Relaxed surfaces of AlNZn2O2 (Imm2)

Miller indices refer to the conventional cell with roughly a = 3.1 Å, b = 3.1 Å, c = 13.8 Å. A slab's termination, or an adsorbate's site, needn't be the most stable one. Unless it was free, the lattice is the bulk crystal's, which may come from another functional.

A (017) slab (7 Al, 7 N, 14 O and 14 Zn atoms), relaxed in r2SCAN with the first 15 atoms held:
42
Lattice="3.1739 0 0 1.587 13.0152 0 0 0 24.7821" pbc="T T F"
O 1.587 3.031 10.713
Zn 1.587 1.12 10.8
N 3.174 8.391 11.077
Zn 3.174 6.425 11.254
O 3.174 0.468 11.888
Al 1.587 11.592 11.941
Zn 1.587 3.856 12.439
O 1.587 5.767 12.353
N 3.174 11.127 12.717
Zn 3.174 9.162 12.894
O 3.174 3.204 13.528
Al 3.174 1.313 13.581
O 1.587 8.504 13.992
Zn 1.587 6.593 14.078
N 1.587 0.848 14.356
O 1.587 5.459 7.007
Al 1.587 3.796 7.222
Zn 1.587 9.537 7.403
O 3.174 10.544 7.355
N 3.174 2.933 7.598
Zn 3.174 1.166 8.215
Al 1.587 6.281 8.56
O 1.587 8.095 8.627
O 1.587 0.314 8.994
Zn 3.174 11.343 9.098
N 3.174 5.72 9.424
Zn 3.174 3.842 9.698
O 1.587 10.802 10.221
Al 1.587 8.815 10.29
Zn 3.174 11.875 14.481
O 3.174 5.847 14.993
Al 3.174 4.105 15.132
O 1.587 11.185 15.572
Zn 1.587 9.199 15.808
N 1.587 3.667 15.997
Zn 1.587 1.75 16.306
Zn 1.587 12.468 16.799
O 3.174 8.857 16.869
O 3.174 1.115 17.34
Zn 1.587 5.011 17.264
Al 3.174 7.361 17.708
N 1.587 6.618 18.095

A (013) slab (10 Al, 10 N, 20 O and 20 Zn atoms), relaxed in r2SCAN with the first 24 atoms held:
60
Lattice="6.3478 0 0 1.587 8.2241 0 0 0 26.968" pbc="T T F"
Zn 1.587 1.07 11.414
Zn 4.761 1.07 11.414
Al 3.174 3.678 11.509
Al 6.348 3.678 11.509
Zn 1.587 6.466 11.476
Zn 4.761 6.466 11.476
N 1.587 2.943 12.035
N 4.761 2.943 12.035
O 3.174 0.029 12.159
O 6.348 0.029 12.159
O 3.174 5.434 12.215
O 6.348 5.434 12.215
Zn 1.587 2.926 14.009
Zn 4.761 2.926 14.009
Zn 3.174 0.098 14.071
Zn 6.348 0.098 14.071
Al 3.174 5.534 14.104
Al 6.348 5.534 14.104
N 1.587 4.799 14.63
N 4.761 4.799 14.63
O 3.174 1.885 14.753
O 6.348 1.885 14.753
O 3.174 7.29 14.809
O 6.348 7.29 14.809
O 1.587 3.009 7.754
O 4.761 3.009 7.754
Al 3.174 2.266 8.658
Al 6.348 2.266 8.658
Zn 1.587 4.596 8.777
Zn 4.761 4.596 8.777
Zn 3.174 7.562 9.172
Zn 6.348 7.562 9.172
N 1.587 1.168 9.386
N 4.761 1.168 9.386
O 1.587 6.396 9.467
O 4.761 6.396 9.467
O 3.174 3.805 9.77
O 6.348 3.805 9.77
Zn 1.587 4.76 16.608
Zn 4.761 4.76 16.608
Al 3.174 7.41 16.624
Al 6.348 7.41 16.624
Zn 3.174 1.898 16.676
Zn 6.348 1.898 16.676
O 1.587 0.85 17.277
O 4.761 0.85 17.277
N 1.587 6.661 17.281
N 4.761 6.661 17.281
O 3.173 3.754 17.386
O 6.346 3.754 17.386
Zn 1.589 7.544 18.91
Zn 4.763 7.544 18.91
Zn 3.181 3.494 19.229
Zn 6.355 3.494 19.229
O 1.594 3.009 20.172
O 4.768 3.009 20.172
N 3.179 0.468 20.342
N 6.353 0.468 20.342
Al 1.592 1.272 20.351
Al 4.766 1.272 20.351

A (116) slab (7 Al, 7 N, 14 O and 14 Zn atoms), relaxed in r2SCAN with the first 18 atoms held:
42
Lattice="4.4999 0 0 -0.034 9.5027 0 0 0 23.6613" pbc="T T F"
N 3.392 2.976 10.137
Zn 2.261 4.593 10.171
Zn 2.25 7.836 10.247
Al 2.273 1.541 10.287
O 3.381 6.294 10.288
O 3.403 0.026 10.356
N 1.153 1.378 11.721
Zn 0.023 2.995 11.755
Zn 0.011 6.238 11.831
O 1.142 4.695 11.872
O 1.131 7.93 11.94
Al 0 9.446 11.871
Zn 2.284 1.397 13.338
N 3.381 9.283 13.305
Zn 2.273 4.64 13.414
O 3.403 3.097 13.456
O 3.392 6.332 13.524
Al 2.261 7.847 13.455
N 3.331 6.185 6.869
O 3.298 0.004 7.107
O 3.418 3.214 7.244
Zn 2.485 7.779 7.166
Zn 2.456 1.602 7.299
Al 2.475 4.731 7.342
Zn 0.037 6.231 8.418
N 1.122 4.58 8.532
Zn 4.461 9.428 8.614
Al 0.031 3.14 8.709
O 1.115 7.922 8.677
O 1.126 1.624 8.757
N 1.166 7.678 14.909
O 1.11 1.473 15.024
Zn -0.004 9.274 14.981
Zn 4.472 2.988 15.08
O 1.089 4.725 15.123
Al 0.029 6.27 15.081
Al 2.434 4.68 16.318
Zn 2.45 1.342 16.386
Zn 2.478 7.722 16.39
O 3.096 3.123 16.538
N 3.454 6.079 16.523
O 3.408 9.346 16.665
